Relaxed surfaces of Sr5Al2F16 (Ccce)

Miller indices refer to the conventional cell with roughly a = 7.4 Å, b = 12.5 Å, c = 14.1 Å. A slab's termination, or an adsorbate's site, needn't be the most stable one. Unless it was free, the lattice is the bulk crystal's, which may come from another functional.

A (021) slab (8 Al, 64 F and 20 Sr atoms), relaxed in r2SCAN+rVV10 with the first 35 atoms held:
92
Lattice="7.4086 0 0 -3.7043 15.3283 0 0 0 26.8088" pbc="T T F"
Al 1.852 4.74 11.505
F -1.08 7.297 11.542
F 6.194 2.414 11.619
Sr 5.556 4.847 11.552
F 1.215 3.134 11.939
F 4.069 8.485 12.018
Sr 3.704 13.631 12.05
F 1.416 0.324 12.245
F -1.416 12.476 12.241
Sr 0 14.497 12.435
F 3.34 4.315 12.467
F -1.215 9.666 12.546
F 1.08 5.503 12.944
Sr 1.852 7.953 12.933
F 1.215 10.386 12.866
Al -1.852 8.06 12.98
F 4.785 6.481 13.378
F 3.34 11.57 13.389
F 2.289 15.129 13.42
Sr 0 1.936 13.665
F 5.993 4.07 13.91
F -0.364 7.63 13.941
F 1.08 12.719 13.951
Al 1.852 11.14 14.349
Sr -1.852 11.247 14.397
F -2.624 13.697 14.386
F 4.919 8.814 14.464
F 2.489 9.534 14.784
Sr 3.704 4.703 14.895
F -0.364 14.885 14.862
F 1.416 3.548 15.085
F 2.289 6.724 15.089
Sr 0 5.569 15.279
F 0.364 10.715 15.312
F 1.215 0.738 15.391
F -3.167 13.906 7.703
F 1.145 5.948 7.756
F -0.508 13.728 7.93
F 3.137 7.933 8.399
Sr 3.306 5.623 8.455
F 4.901 0.733 8.69
Sr 1.87 13.687 8.719
Al -1.978 13.301 8.786
F -1.438 11.686 8.959
F 1.85 11.211 9.074
F -0.247 2.011 9.231
Sr 0.015 7.264 9.311
F 5.395 6.008 9.371
F -1.378 9.202 9.561
F 4.883 3.193 9.655
Sr 3.669 9.663 9.772
F 3.989 12.729 9.824
F 2.468 3.947 9.994
Al 5.625 1.631 10.056
F -1.584 14.419 10.071
Sr 1.865 1.578 10.166
F 6.437 0.013 10.522
F 0.369 5.16 10.597
F 1.442 8.825 10.658
Sr 0.043 10.85 10.746
F 4.109 1.114 11.035
F 2.626 6.258 10.97
F 1.278 13.073 10.999
F 5.858 1.932 15.674
F 2.661 11.914 15.745
Al -1.874 14.413 15.821
Sr 1.738 14.561 16.029
F -1.157 12.8 16.204
F 5.104 6.169 16.267
Sr 3.691 8.391 16.562
F -2.282 10.378 16.702
F -3.386 14.052 16.754
F 4.103 3.52 16.954
F -0.773 4.038 17.076
Sr 2.123 1.991 17.278
F -1.146 15.027 17.292
Al 5.734 2.468 17.417
F 1.644 5.537 17.387
F 4.613 1.115 17.605
Sr 0.015 11.169 17.705
F -0.195 1.599 17.794
F 2.216 9.991 17.865
F 1.525 13.004 17.908
Sr 3.72 11.923 17.986
F 4.743 7.722 18.531
Sr 5.166 5.475 18.645
F 5.427 3.116 19.043
Al 1.501 5.121 19.024
F 1.594 3.456 19.146
F -1.693 11.735 19.144
F 0.049 5.752 19.576
F 2.911 5.691 19.73

A (011) slab (12 Al, 96 F and 30 Sr atoms), relaxed in r2SCAN+rVV10 with the first 64 atoms held:
138
Lattice="7.4086 0 0 0 18.741 0 0 0 30.469" pbc="T T F"
Sr 3.704 7.657 12.333
Sr 3.704 17.027 12.333
F 0.364 4.578 12.353
F 7.044 13.948 12.353
F 6.194 1.626 12.54
F 5.993 8.815 12.502
F 1.215 10.996 12.54
F 1.416 18.185 12.502
F 1.215 2.215 13.064
Al 1.852 3.877 13.138
F 6.194 11.585 13.064
Al 5.556 13.247 13.138
Sr 5.556 3.964 13.215
F 2.624 5.502 13.238
Sr 1.852 13.335 13.215
F 4.785 14.873 13.238
F 1.416 7.96 13.463
F 5.993 17.331 13.463
F 3.34 3.18 13.926
F 6.328 6.302 13.949
F 4.069 12.55 13.926
F 1.08 15.673 13.949
Sr 0 0.549 14.344
Sr 0 9.92 14.344
F 1.08 4.167 14.74
F 6.328 13.538 14.74
F 4.069 7.289 14.763
F 3.34 16.66 14.763
F 5.993 2.509 15.226
F 1.416 11.879 15.226
F 4.785 4.967 15.451
Sr 1.852 6.505 15.474
F 2.624 14.337 15.451
Sr 5.556 15.875 15.474
Al 5.556 6.592 15.551
F 6.194 8.254 15.625
Al 1.852 15.963 15.551
F 1.215 17.625 15.625
F 1.215 8.843 16.149
F 6.194 18.214 16.149
F 1.416 1.654 16.187
F 5.993 11.025 16.187
F 7.044 5.891 16.336
F 0.364 15.262 16.336
Sr 3.704 2.813 16.356
Sr 3.704 12.183 16.356
F 4.069 0.442 17.006
Sr 0 3.521 16.986
F 3.34 9.812 17.006
Sr 0 12.891 16.986
F 2.289 4.679 17.155
F 4.919 6.86 17.193
F 5.12 14.049 17.155
F 2.489 16.231 17.193
F 2.489 7.449 17.717
F 4.919 16.82 17.717
Al 1.852 9.111 17.791
Al 5.556 18.482 17.791
F 6.328 1.366 17.891
Sr 5.556 9.199 17.868
F 1.08 10.737 17.891
Sr 1.852 18.569 17.868
F 5.12 3.824 18.116
F 2.289 13.195 18.116
F 4.243 8.246 7.487
F 3.165 17.616 7.487
F 2.388 5.85 8.127
F 5.02 15.221 8.127
F 5.284 6.193 8.445
F 2.125 15.564 8.445
F 1.307 0.187 8.555
Al 5.526 7.912 8.603
F 6.102 9.558 8.555
Al 1.882 17.282 8.603
Sr 2.107 8.073 8.677
Sr 5.302 17.444 8.677
F 7.152 7.485 9.239
F 0.256 16.856 9.239
F 4.585 1.024 9.386
F 2.824 10.395 9.386
Sr 3.752 4.859 9.716
Sr 3.657 14.23 9.716
F 7.002 1.853 10.142
F 4.605 8.161 10.081
F 0.407 11.223 10.142
F 2.803 17.531 10.081
F 2.309 6.586 10.692
F 5.099 15.956 10.692
Sr 1.789 1.227 10.8
Sr 5.619 10.597 10.8
Al 5.482 1.344 10.908
F 4.924 3.057 10.938
F 1.32 8.998 10.89
Al 1.926 10.714 10.908
F 2.484 12.427 10.938
F 6.089 18.369 10.89
F 2.457 3.596 11.435
F 4.951 12.966 11.435
F 5.152 5.823 11.539
F 2.257 15.194 11.539
Sr 0.047 6.939 11.722
Sr 7.362 16.309 11.722
F 3.974 0.738 11.796
F 3.434 10.108 11.796
F 2.682 2.154 18.583
F 0.368 8.467 18.621
F 4.726 11.524 18.583
F 7.04 17.837 18.621
Sr 3.771 5.783 19.172
Sr 3.637 15.153 19.172
F 4.697 0.106 19.347
F 2.712 9.476 19.347
F 0.387 3.168 19.485
F 7.022 12.539 19.485
F 5.165 7.81 19.841
F 2.243 17.181 19.841
Al 1.922 2.52 20.093
Al 5.486 11.89 20.093
Sr 5.516 2.471 20.164
Sr 1.892 11.842 20.164
F 1.086 0.972 20.281
F 6.323 10.343 20.281
F 2.455 4.11 20.413
F 4.953 13.48 20.413
F 5.287 4.718 20.691
F 2.121 14.088 20.691
F 2.279 7.079 20.883
F 5.13 16.45 20.883
Sr 0.051 8.117 21.034
Sr 7.358 17.487 21.034
F 3.218 1.874 21.127
F 4.191 11.245 21.127
Sr 3.747 8.818 21.548
Sr 3.662 18.188 21.548
F 5.864 0.542 21.723
F 1.545 9.912 21.723
F 5.769 8.373 22.591
F 1.639 17.743 22.591

A (010) slab (8 Al, 64 F and 20 Sr atoms), relaxed in r2SCAN+rVV10 with the first 42 atoms held:
92
Lattice="7.4086 0 0 0 14.0072 0 0 0 27.854" pbc="T T F"
Sr 3.704 0.474 11.865
Sr 0 3.502 11.865
Sr 3.704 6.53 11.865
Sr 0 7.477 11.865
Sr 3.704 10.505 11.865
Sr 0 13.533 11.865
F 5.993 1.452 12.508
F 1.416 5.552 12.508
F 5.12 8.455 12.508
F 2.289 12.555 12.508
F 3.34 1.814 13.925
F 1.215 3.108 13.929
F 6.194 3.896 13.929
F 4.069 5.19 13.925
F 0.364 8.817 13.925
F 2.489 10.111 13.929
F 4.919 10.899 13.929
F 7.044 12.193 13.925
F 1.08 0.535 13.973
F 6.328 6.469 13.973
F 2.624 7.539 13.973
F 4.785 13.472 13.973
Sr 5.556 1.7 14.978
Al 1.852 1.817 14.978
Al 5.556 5.187 14.978
Sr 1.852 5.304 14.978
Sr 5.556 8.703 14.978
Al 1.852 8.82 14.978
Al 5.556 12.191 14.978
Sr 1.852 12.308 14.978
F 2.624 0.535 15.983
F 0.364 1.814 16.03
F 2.489 3.108 16.027
F 4.919 3.896 16.027
F 7.044 5.19 16.03
F 4.785 6.469 15.983
F 1.08 7.539 15.983
F 3.34 8.817 16.03
F 1.215 10.111 16.027
F 6.194 10.899 16.027
F 4.069 12.193 16.03
F 6.328 13.472 15.983
F 0.53 4.982 7.764
F 2.679 6.36 7.808
F 6.384 7.647 7.808
F 4.235 9.025 7.764
F 4.52 0.683 7.86
F 6.855 1.988 7.883
F 4.548 3.31 7.883
F 0.843 10.698 7.883
F 3.151 12.019 7.883
F 0.816 13.324 7.86
Sr 1.683 1.438 8.718
Sr 5.636 5.33 8.667
Sr 1.932 8.678 8.667
Sr 5.388 12.569 8.718
Al 5.333 1.97 8.803
Al 1.628 12.037 8.803
Al 1.846 5.256 8.871
Al 5.55 8.751 8.871
F 1.425 3.74 9.66
F 5.129 10.267 9.66
F 3.364 5.185 9.819
F 1.014 6.451 9.817
F 4.718 7.556 9.817
F 7.068 8.822 9.819
F 6.096 0.635 9.857
F 3.857 1.902 9.908
F 6.03 3.235 9.902
F 2.325 10.772 9.902
F 0.153 12.105 9.908
F 2.392 13.373 9.857
F 1.328 1.454 11.205
F 6.018 5.61 11.158
F 2.313 8.397 11.158
F 5.032 12.553 11.205
F 2.495 5.786 17.303
F 6.2 8.221 17.303
F 5.248 1.459 17.616
F 1.543 12.548 17.616
Sr 0.175 0.496 18.016
Sr 3.879 13.511 18.016
Sr 0.145 6.266 18.131
Sr 3.849 7.741 18.131
Sr 3.436 3.747 18.17
Sr 7.141 10.26 18.17
F 2.405 1.251 18.756
F 5.057 5.674 18.801
F 1.353 8.333 18.801
F 6.11 12.756 18.756
F 1.272 4.295 19.042
F 4.976 9.712 19.042
